Relaxed surfaces of Cu7Pt8In3 (Cmmm)

Miller indices refer to the conventional cell with roughly a = 11.8 Å, b = 11.8 Å, c = 3.7 Å. A slab's termination, or an adsorbate's site, needn't be the most stable one. Unless it was free, the lattice is the bulk crystal's, which may come from another functional.

A (331) slab (28 Cu, 12 In and 32 Pt atoms), relaxed in RPBE:
72
Lattice="8.5551 0 0 -0.1081 14.2449 0 0 0 21.2837" pbc="T T F"
In 6.993 7.509 6.936
In 1.362 2.744 6.978
In 4.125 12.257 6.96
Cu 4.313 2.762 7.238
Pt 2.768 0.366 7.291
Pt 5.732 0.365 7.29
Pt 8.494 0.387 7.348
Cu 7.007 2.705 7.313
Pt 2.811 5.132 7.266
Pt 5.634 5.137 7.329
Cu 8.341 5.084 7.302
Cu 1.402 7.505 7.259
Cu 4.112 7.476 7.324
Pt -0.043 9.805 7.344
Pt 2.713 9.882 7.345
Pt 5.537 9.883 7.283
Cu 1.22 12.206 7.349
Cu 7.103 12.244 7.273
In 4.235 1.031 9.525
Cu 7.158 1.075 9.515
Pt 2.759 3.379 9.471
Pt 5.695 3.418 9.501
Pt 8.473 3.408 9.479
In 1.335 5.789 9.483
Cu 4.252 5.841 9.481
Cu 7.017 5.777 9.521
Pt 5.653 8.113 9.512
Cu 8.418 8.11 9.471
Pt 2.761 8.179 9.511
In 7.022 10.521 9.522
Cu 1.35 10.561 9.525
Pt 2.697 12.867 9.544
Pt 5.55 12.873 9.495
Cu 1.311 1.019 9.561
Cu 4.102 10.517 9.562
Pt -0.085 12.888 9.569
Cu 7.136 4.118 11.723
Pt 5.641 6.516 11.74
Pt 8.424 6.494 11.714
Cu 4.237 8.866 11.722
Pt 2.752 1.719 11.783
Pt 8.529 1.73 11.804
Pt 5.688 1.758 11.813
Cu 1.289 4.062 11.769
In 4.212 4.107 11.759
Pt 2.789 6.509 11.789
Cu 6.989 8.822 11.758
In 1.317 8.861 11.761
Pt 5.578 11.203 11.773
Cu -0.079 11.272 11.813
Pt 2.686 11.269 11.772
Cu 4.087 13.541 11.803
Cu 1.322 13.605 11.763
In 7.004 13.593 11.801
Pt 8.508 4.75 13.936
Cu 7.119 7.176 13.935
Pt 5.626 9.501 13.939
Pt 8.382 9.578 13.94
Pt 2.813 0 13.955
Pt 5.636 0.005 14.017
Cu 0.106 0.053 13.982
Cu 1.44 2.433 13.97
Cu 4.134 2.375 14.046
Pt 2.715 4.772 13.994
Pt 5.679 4.771 13.993
Cu 1.235 7.138 14.011
Pt 2.802 9.499 14.001
Cu 4.227 11.906 13.96
Cu 6.937 11.877 14.025
In 7.085 2.393 14.306
In 4.214 7.125 14.323
In 1.346 11.873 14.348

A (331) slab with H added as an adsorbate (28 Cu, 1 H, 12 In and 32 Pt atoms), relaxed in RPBE with the first 36 atoms held:
73
Lattice="8.5551 0 0 -0.1081 14.2449 0 0 0 21.2837" pbc="T T F"
In 1.362 2.744 5.728
In 6.993 7.509 5.686
In 4.125 12.257 5.71
Pt 2.768 0.366 6.041
Pt 5.732 0.365 6.04
Cu 4.313 2.762 5.988
Pt 2.811 5.132 6.016
Cu 1.402 7.505 6.009
Pt 5.537 9.883 6.033
Cu 7.103 12.244 6.023
Pt 8.494 0.387 6.098
Cu 7.007 2.705 6.063
Pt 5.634 5.137 6.079
Cu 8.341 5.084 6.052
Cu 4.112 7.476 6.074
Pt -0.043 9.805 6.094
Pt 2.713 9.882 6.095
Cu 1.22 12.206 6.099
Pt 2.759 3.379 8.221
Pt 8.473 3.408 8.229
In 1.335 5.789 8.233
Cu 4.252 5.841 8.231
Cu 8.418 8.11 8.221
Pt 5.55 12.873 8.245
Cu 1.311 1.019 8.311
In 4.235 1.031 8.275
Cu 7.158 1.075 8.265
Pt 5.695 3.418 8.251
Cu 7.017 5.777 8.271
Pt 5.653 8.113 8.262
Pt 2.761 8.179 8.261
Cu 4.102 10.517 8.312
In 7.022 10.521 8.272
Cu 1.35 10.561 8.275
Pt -0.085 12.888 8.319
Pt 2.697 12.867 8.294
Pt 2.749 1.721 10.533
Cu 1.288 4.066 10.516
In 4.21 4.111 10.502
Cu 7.137 4.121 10.47
Pt 2.782 6.515 10.542
Pt 5.646 6.519 10.489
Pt 8.426 6.506 10.472
Cu 7.001 8.828 10.515
In 1.317 8.873 10.53
Cu 4.22 8.868 10.476
Pt 5.572 11.204 10.516
Pt 2.697 11.26 10.532
Cu 4.089 13.54 10.549
Cu 1.323 13.604 10.511
In 7.004 13.596 10.548
Pt 8.53 1.737 10.553
Pt 5.684 1.761 10.566
Cu -0.083 11.265 10.565
Pt 2.823 0.002 12.699
Cu 0.109 0.057 12.725
Cu 1.441 2.424 12.726
Pt 5.685 4.746 12.735
Pt 8.512 4.735 12.685
Pt 2.717 4.759 12.74
Cu 7.098 7.153 12.695
Pt 5.619 9.514 12.669
Cu 4.221 11.896 12.711
Cu 4.138 2.373 12.799
Cu 1.23 7.089 12.791
Pt 2.801 9.465 12.837
Pt 8.37 9.535 12.778
Cu 6.944 11.867 12.767
Pt 5.529 14.236 12.766
In 7.09 2.371 13.057
In 4.238 7.102 13.056
In 1.336 11.887 13.056
H 1.281 8.91 13.639

A (331) slab with H added as an adsorbate (28 Cu, 1 H, 12 In and 32 Pt atoms), relaxed in RPBE with the first 36 atoms held:
73
Lattice="8.5551 0 0 -0.1081 14.2449 0 0 0 21.2837" pbc="T T F"
In 1.362 2.744 5.728
In 6.993 7.509 5.686
In 4.125 12.257 5.71
Pt 2.768 0.366 6.041
Pt 5.732 0.365 6.04
Cu 4.313 2.762 5.988
Pt 2.811 5.132 6.016
Cu 1.402 7.505 6.009
Pt 5.537 9.883 6.033
Cu 7.103 12.244 6.023
Pt 8.494 0.387 6.098
Cu 7.007 2.705 6.063
Pt 5.634 5.137 6.079
Cu 8.341 5.084 6.052
Cu 4.112 7.476 6.074
Pt -0.043 9.805 6.094
Pt 2.713 9.882 6.095
Cu 1.22 12.206 6.099
Pt 2.759 3.379 8.221
Pt 8.473 3.408 8.229
In 1.335 5.789 8.233
Cu 4.252 5.841 8.231
Cu 8.418 8.11 8.221
Pt 5.55 12.873 8.245
Cu 1.311 1.019 8.311
In 4.235 1.031 8.275
Cu 7.158 1.075 8.265
Pt 5.695 3.418 8.251
Cu 7.017 5.777 8.271
Pt 5.653 8.113 8.262
Pt 2.761 8.179 8.261
Cu 4.102 10.517 8.312
In 7.022 10.521 8.272
Cu 1.35 10.561 8.275
Pt -0.085 12.888 8.319
Pt 2.697 12.867 8.294
Pt 2.75 1.727 10.539
Cu 1.286 4.083 10.549
In 4.203 4.105 10.497
Cu 7.139 4.119 10.474
Pt 2.79 6.502 10.548
Pt 5.651 6.518 10.481
Pt 8.432 6.486 10.474
Cu 6.993 8.823 10.505
In 1.32 8.861 10.509
Cu 4.24 8.865 10.472
Pt 5.575 11.206 10.524
Pt 2.69 11.271 10.523
Cu 4.091 13.542 10.549
Cu 1.323 13.611 10.512
In 7.007 13.597 10.55
Pt 8.53 1.746 10.558
Pt 5.684 1.756 10.56
Cu -0.076 11.276 10.561
Cu 0.114 0.052 12.725
Cu 1.451 2.406 12.731
Pt 5.674 4.776 12.713
Cu 7.119 7.188 12.681
Pt 2.808 9.503 12.749
Pt 5.636 9.513 12.69
Pt 8.389 9.577 12.688
Cu 4.23 11.903 12.717
Pt 2.716 14.236 12.701
Cu 4.161 2.359 12.807
Pt 2.791 4.752 12.826
Pt 8.478 4.755 12.758
Cu 1.244 7.145 12.766
Cu 6.946 11.881 12.774
Pt 5.529 14.236 12.769
In 7.07 2.376 13.046
In 4.23 7.142 13.072
In 1.347 11.874 13.096
H 1.314 4.334 13.735

A (331) slab with H added as an adsorbate (28 Cu, 1 H, 12 In and 32 Pt atoms), relaxed in RPBE with the first 36 atoms held:
73
Lattice="8.5551 0 0 -0.1081 14.2449 0 0 0 21.2837" pbc="T T F"
In 1.362 2.744 5.728
In 6.993 7.509 5.686
In 4.125 12.257 5.71
Pt 2.768 0.366 6.041
Pt 5.732 0.365 6.04
Cu 4.313 2.762 5.988
Pt 2.811 5.132 6.016
Cu 1.402 7.505 6.009
Pt 5.537 9.883 6.033
Cu 7.103 12.244 6.023
Pt 8.494 0.387 6.098
Cu 7.007 2.705 6.063
Pt 5.634 5.137 6.079
Cu 8.341 5.084 6.052
Cu 4.112 7.476 6.074
Pt -0.043 9.805 6.094
Pt 2.713 9.882 6.095
Cu 1.22 12.206 6.099
Pt 2.759 3.379 8.221
Pt 8.473 3.408 8.229
In 1.335 5.789 8.233
Cu 4.252 5.841 8.231
Cu 8.418 8.11 8.221
Pt 5.55 12.873 8.245
Cu 1.311 1.019 8.311
In 4.235 1.031 8.275
Cu 7.158 1.075 8.265
Pt 5.695 3.418 8.251
Cu 7.017 5.777 8.271
Pt 5.653 8.113 8.262
Pt 2.761 8.179 8.261
Cu 4.102 10.517 8.312
In 7.022 10.521 8.272
Cu 1.35 10.561 8.275
Pt -0.085 12.888 8.319
Pt 2.697 12.867 8.294
Pt 2.744 1.718 10.535
Cu 1.287 4.06 10.515
In 4.214 4.106 10.504
Cu 7.128 4.113 10.474
Pt 2.783 6.51 10.538
Pt 5.641 6.518 10.489
Pt 8.421 6.502 10.465
Cu 6.99 8.825 10.504
In 1.315 8.868 10.506
Cu 4.234 8.868 10.468
Pt 5.585 11.204 10.529
Pt 2.699 11.274 10.524
Cu 1.315 13.604 10.512
Pt 5.665 1.735 10.588
Pt 8.517 1.735 10.552
Cu 8.464 11.284 10.578
Cu 4.107 13.549 10.554
In 6.998 13.598 10.556
Pt 2.83 0.004 12.692
Cu 0.146 0.094 12.729
Cu 1.439 2.443 12.722
Pt 2.717 4.765 12.739
Pt 5.685 4.774 12.736
Pt 8.513 4.758 12.684
Cu 7.123 7.176 12.688
Pt 2.803 9.492 12.749
Pt 5.621 9.482 12.684
Pt 8.378 9.579 12.69
Cu 4.205 11.891 12.718
Cu 4.147 2.366 12.788
Cu 1.234 7.141 12.762
Pt 5.571 14.202 12.847
Cu 6.921 11.851 12.857
In 7.087 2.394 13.046
In 4.208 7.113 13.07
In 1.352 11.877 13.076
H 6.289 13.219 13.967

A (331) slab with H added as an adsorbate (28 Cu, 1 H, 12 In and 32 Pt atoms), relaxed in RPBE with the first 36 atoms held:
73
Lattice="8.5551 0 0 -0.1081 14.2449 0 0 0 21.2837" pbc="T T F"
In 1.362 2.744 5.728
In 6.993 7.509 5.686
In 4.125 12.257 5.71
Pt 2.768 0.366 6.041
Pt 5.732 0.365 6.04
Cu 4.313 2.762 5.988
Pt 2.811 5.132 6.016
Cu 1.402 7.505 6.009
Pt 5.537 9.883 6.033
Cu 7.103 12.244 6.023
Pt 8.494 0.387 6.098
Cu 7.007 2.705 6.063
Pt 5.634 5.137 6.079
Cu 8.341 5.084 6.052
Cu 4.112 7.476 6.074
Pt -0.043 9.805 6.094
Pt 2.713 9.882 6.095
Cu 1.22 12.206 6.099
Pt 2.759 3.379 8.221
Pt 8.473 3.408 8.229
In 1.335 5.789 8.233
Cu 4.252 5.841 8.231
Cu 8.418 8.11 8.221
Pt 5.55 12.873 8.245
Cu 1.311 1.019 8.311
In 4.235 1.031 8.275
Cu 7.158 1.075 8.265
Pt 5.695 3.418 8.251
Cu 7.017 5.777 8.271
Pt 5.653 8.113 8.262
Pt 2.761 8.179 8.261
Cu 4.102 10.517 8.312
In 7.022 10.521 8.272
Cu 1.35 10.561 8.275
Pt -0.085 12.888 8.319
Pt 2.697 12.867 8.294
Cu 1.3 4.052 10.517
In 4.204 4.099 10.507
Cu 7.14 4.115 10.472
Pt 2.787 6.508 10.537
Pt 5.642 6.517 10.49
Pt 8.423 6.503 10.465
Cu 6.99 8.822 10.503
In 1.322 8.866 10.513
Cu 4.235 8.87 10.469
Pt 5.573 11.213 10.523
Pt 2.689 11.279 10.528
Cu 1.332 13.609 10.508
Pt -0.01 1.727 10.557
Pt 2.76 1.673 10.555
Pt 5.686 1.759 10.564
Cu -0.081 11.274 10.556
Cu 4.075 13.55 10.565
In 7.006 13.599 10.552
Cu 0.107 0.066 12.735
Cu 1.443 2.444 12.725
Pt -0.036 4.763 12.681
Pt 2.719 4.776 12.744
Pt 5.683 4.774 12.732
Cu 7.122 7.181 12.686
Pt 5.628 9.506 12.684
Pt 8.382 9.573 12.693
Cu 4.248 11.91 12.716
Pt 5.656 0.016 12.769
Cu 4.145 2.381 12.808
Cu 1.239 7.146 12.766
Pt 2.809 9.509 12.755
Cu 6.95 11.878 12.768
Pt 2.713 14.238 12.813
In 7.098 2.402 13.051
In 4.216 7.127 13.066
In 1.333 11.874 13.066
H 2.848 14.053 14.38
